Relaxed structures: P63/mmc C(0001) on Pm-3m ScAl3(111)

16 cells of C(0001) on 3 of ScAl3(111), with [2-1-10] along [1-21]; the film is strained by +1.7% and +1.7% in the plane and +0.3% along its normal. The learned potential PET-MAD placed the film on the substrate, for up to three pairs of terminations. DFT then relaxed up to 6 Å on each side of the interface, with the rest of the substrate held and the rest of the film rigid, and the same atoms of each slab alone.

The interface (Al45C128Sc15), relaxed in r2SCAN+rVV10:
188
Lattice="0 9.9926 0 -8.6538 -4.9963 0 0 0 38.4" pbc="T T F"
Al -7.195 -4.149 7.692
Al -5.771 -1.688 7.693
Al -7.231 0.847 7.694
Al -4.311 0.848 7.692
Al -1.462 0.847 7.694
Al -2.887 3.308 7.693
Al -4.347 5.843 7.694
Al -1.426 5.844 7.692
Al -0.002 8.304 7.693
Sc -2.889 -1.661 7.779
Sc -5.774 3.335 7.779
Sc -0.005 3.335 7.779
Al -7.203 -2.502 10.094
Al -4.34 -2.502 10.094
Al -2.888 0.013 10.092
Al -7.224 2.494 10.094
Al -4.318 2.494 10.094
Al -1.455 2.494 10.094
Al -5.772 5.01 10.092
Al -0.003 5.01 10.092
Al -1.434 7.49 10.094
Sc -5.772 0.001 10.156
Sc -0.003 0.001 10.156
Sc -2.888 4.997 10.156
Sc -5.769 -3.331 12.473
Al -7.212 -0.833 12.473
Al -4.327 -0.833 12.473
Al -1.442 -0.833 12.473
Al -5.769 1.665 12.473
Sc -2.885 1.665 12.473
Al 0 1.665 12.473
Al -7.212 4.164 12.473
Al -4.327 4.164 12.473
Al -1.442 4.164 12.473
Al -2.885 6.662 12.473
Sc 0 6.662 12.473
Sc -8.651 -1.667 14.802
Sc -5.767 3.329 14.803
Sc -2.882 8.325 14.803
Al -7.191 -4.151 14.86
Al -5.77 -1.689 14.86
Al -7.223 0.84 14.865
Al -4.307 0.844 14.86
Al -1.454 0.839 14.864
Al -2.885 3.308 14.859
Al -4.339 5.836 14.865
Al -1.422 5.841 14.86
Al 0 8.303 14.861
Sc -5.766 -0.002 17.174
Sc -8.65 4.994 17.175
Sc -2.882 4.994 17.175
Al -7.185 -2.511 17.305
Al -8.649 0.026 17.29
Al -2.882 0.027 17.291
Al -7.234 2.483 17.298
Al -4.299 2.48 17.301
Al -1.464 2.482 17.289
Al -5.766 5.024 17.298
Al -4.347 7.476 17.293
Al -1.417 7.479 17.311
C -8.201 -3.331 20.923
C -7.48 -2.084 20.916
C -6.037 -2.078 20.907
C -8.198 -0.832 20.913
C -5.313 -0.833 20.897
C -3.869 -0.83 20.906
C -7.478 0.415 20.902
C -6.034 0.42 20.893
C -3.148 0.416 20.919
C -1.705 0.415 20.924
C -8.196 1.667 20.905
C -5.31 1.666 20.903
C -3.867 1.667 20.916
C -0.99 1.665 20.93
C -7.476 2.914 20.904
C -6.033 2.915 20.904
C -3.152 2.917 20.92
C -1.709 2.916 20.927
C -8.192 4.168 20.907
C -5.313 4.162 20.906
C -3.87 4.169 20.904
C -0.987 4.162 20.917
C -7.472 5.416 20.914
C -6.029 5.415 20.909
C -3.147 5.416 20.896
C -1.702 5.415 20.903
C -5.314 6.666 20.908
C -3.872 6.665 20.899
C -0.985 6.664 20.904
C -3.15 7.912 20.904
C -1.707 7.914 20.905
C -0.982 9.159 20.912
C -6.727 -3.287 24.256
C -7.446 -2.035 24.256
C -4.566 -2.038 24.256
C -6.728 -0.787 24.256
C -5.285 -0.786 24.256
C -2.401 -0.788 24.256
C -7.45 0.463 24.256
C -4.563 0.46 24.256
C -3.12 0.464 24.257
C -0.239 0.461 24.257
C -6.729 1.709 24.256
C -5.286 1.71 24.256
C -2.401 1.711 24.258
C -0.958 1.713 24.258
C -7.447 2.962 24.256
C -4.567 2.957 24.256
C -3.124 2.961 24.257
C -0.236 2.959 24.257
C -6.728 4.209 24.256
C -5.285 4.21 24.256
C -2.401 4.207 24.256
C -0.958 4.209 24.257
C -7.449 5.46 24.256
C -4.563 5.456 24.255
C -3.119 5.459 24.255
C -0.24 5.457 24.256
C -5.284 6.707 24.256
C -2.401 6.707 24.255
C -0.958 6.709 24.256
C -3.122 7.958 24.255
C -0.237 7.955 24.256
C -0.958 9.206 24.256
C -8.152 -3.257 27.631
C -7.431 -2.008 27.631
C -5.989 -2.008 27.631
C -8.152 -0.759 27.631
C -5.268 -0.759 27.631
C -3.825 -0.759 27.631
C -7.431 0.49 27.631
C -5.989 0.49 27.631
C -3.104 0.49 27.631
C -1.662 0.49 27.631
C -8.152 1.74 27.631
C -5.268 1.739 27.631
C -3.825 1.739 27.631
C -0.941 1.74 27.631
C -7.431 2.989 27.631
C -5.989 2.989 27.631
C -3.104 2.989 27.631
C -1.662 2.989 27.631
C -8.152 4.238 27.631
C -5.268 4.238 27.631
C -3.825 4.238 27.631
C -0.941 4.238 27.631
C -7.431 5.487 27.631
C -5.989 5.487 27.631
C -3.104 5.487 27.631
C -1.662 5.487 27.631
C -5.268 6.736 27.631
C -3.825 6.736 27.631
C -0.941 6.736 27.631
C -3.104 7.985 27.631
C -1.662 7.985 27.631
C -0.941 9.234 27.631
C -6.716 -3.272 31.151
C -7.438 -2.023 31.151
C -4.553 -2.023 31.151
C -6.716 -0.774 31.151
C -5.274 -0.774 31.151
C -2.389 -0.774 31.151
C -7.438 0.475 31.151
C -4.553 0.475 31.151
C -3.111 0.475 31.151
C -0.226 0.475 31.151
C -6.716 1.724 31.151
C -5.274 1.724 31.151
C -2.389 1.724 31.151
C -0.947 1.724 31.151
C -7.438 2.973 31.151
C -4.553 2.973 31.151
C -3.111 2.973 31.151
C -0.226 2.973 31.151
C -6.716 4.223 31.151
C -5.274 4.222 31.151
C -2.389 4.223 31.151
C -0.947 4.222 31.151
C -7.438 5.471 31.151
C -4.553 5.472 31.151
C -3.111 5.471 31.151
C -0.226 5.471 31.151
C -5.274 6.721 31.151
C -2.389 6.721 31.151
C -0.947 6.721 31.151
C -3.111 7.97 31.151
C -0.226 7.97 31.151
C -0.947 9.219 31.151

The strained slab of P63/mmc C(0001) alone (C128), relaxed in r2SCAN+rVV10:
128
Lattice="0 9.9926 0 -8.6538 -4.9963 0 0 0 24" pbc="T T F"
C -8.2 -3.351 6.986
C -7.481 -2.103 6.986
C -6.037 -2.102 6.986
C -8.198 -0.85 6.986
C -5.318 -0.855 6.986
C -3.874 -0.85 6.986
C -7.479 0.397 6.986
C -6.034 0.398 6.986
C -3.153 0.395 6.986
C -1.708 0.4 6.986
C -8.203 1.647 6.986
C -5.319 1.647 6.986
C -3.875 1.646 6.986
C -0.99 1.647 6.987
C -7.482 2.892 6.986
C -6.038 2.899 6.985
C -3.157 2.893 6.986
C -1.713 2.897 6.986
C -8.201 4.144 6.986
C -5.315 4.143 6.987
C -3.871 4.147 6.986
C -0.988 4.141 6.986
C -7.481 5.39 6.987
C -6.037 5.393 6.985
C -3.154 5.394 6.986
C -1.71 5.391 6.986
C -5.318 6.64 6.986
C -3.874 6.645 6.986
C -0.993 6.639 6.987
C -3.153 7.891 6.986
C -1.709 7.893 6.986
C -0.991 9.139 6.986
C -6.783 -3.383 10.373
C -7.501 -2.13 10.373
C -4.619 -2.135 10.374
C -6.781 -0.884 10.373
C -5.337 -0.881 10.374
C -2.453 -0.887 10.373
C -7.5 0.368 10.373
C -4.617 0.364 10.373
C -3.173 0.365 10.372
C -0.292 0.363 10.373
C -6.78 1.615 10.373
C -5.336 1.616 10.373
C -2.453 1.612 10.373
C -1.009 1.618 10.374
C -7.5 2.867 10.373
C -4.616 2.861 10.374
C -3.172 2.864 10.373
C -0.29 2.864 10.373
C -6.781 4.114 10.373
C -5.336 4.113 10.374
C -2.452 4.111 10.373
C -1.008 4.116 10.373
C -7.503 5.363 10.372
C -4.618 5.36 10.373
C -3.174 5.361 10.372
C -0.289 5.364 10.374
C -5.338 6.61 10.374
C -2.457 6.609 10.373
C -1.013 6.614 10.374
C -3.175 7.861 10.373
C -0.289 7.857 10.374
C -1.009 9.108 10.374
C -8.184 -3.331 13.754
C -7.463 -2.082 13.753
C -6.021 -2.082 13.754
C -8.184 -0.833 13.754
C -5.3 -0.833 13.753
C -3.857 -0.833 13.754
C -7.463 0.416 13.753
C -6.021 0.416 13.754
C -3.136 0.416 13.753
C -1.694 0.416 13.754
C -8.184 1.665 13.754
C -5.3 1.665 13.753
C -3.857 1.665 13.754
C -0.973 1.665 13.753
C -7.463 2.914 13.753
C -6.021 2.914 13.754
C -3.136 2.914 13.753
C -1.694 2.914 13.754
C -8.184 4.163 13.754
C -5.3 4.164 13.753
C -3.857 4.163 13.754
C -0.973 4.163 13.753
C -7.463 5.412 13.753
C -6.021 5.412 13.754
C -3.136 5.412 13.753
C -1.694 5.412 13.754
C -5.3 6.662 13.753
C -3.857 6.661 13.754
C -0.973 6.662 13.753
C -3.136 7.911 13.753
C -1.694 7.911 13.754
C -0.973 9.16 13.753
C -6.748 -3.346 17.273
C -7.47 -2.097 17.274
C -4.585 -2.097 17.273
C -6.748 -0.848 17.273
C -5.306 -0.848 17.274
C -2.422 -0.848 17.273
C -7.47 0.401 17.274
C -4.585 0.401 17.273
C -3.143 0.401 17.274
C -0.258 0.401 17.273
C -6.748 1.65 17.273
C -5.306 1.65 17.274
C -2.422 1.65 17.273
C -0.979 1.65 17.274
C -7.47 2.899 17.274
C -4.585 2.899 17.273
C -3.143 2.899 17.274
C -0.258 2.899 17.273
C -6.748 4.148 17.273
C -5.306 4.148 17.274
C -2.422 4.148 17.273
C -0.979 4.148 17.274
C -7.47 5.397 17.274
C -4.585 5.397 17.273
C -3.143 5.397 17.274
C -0.258 5.397 17.273
C -5.306 6.646 17.274
C -2.422 6.646 17.273
C -0.979 6.646 17.274
C -3.143 7.895 17.274
C -0.258 7.896 17.273
C -0.979 9.145 17.274
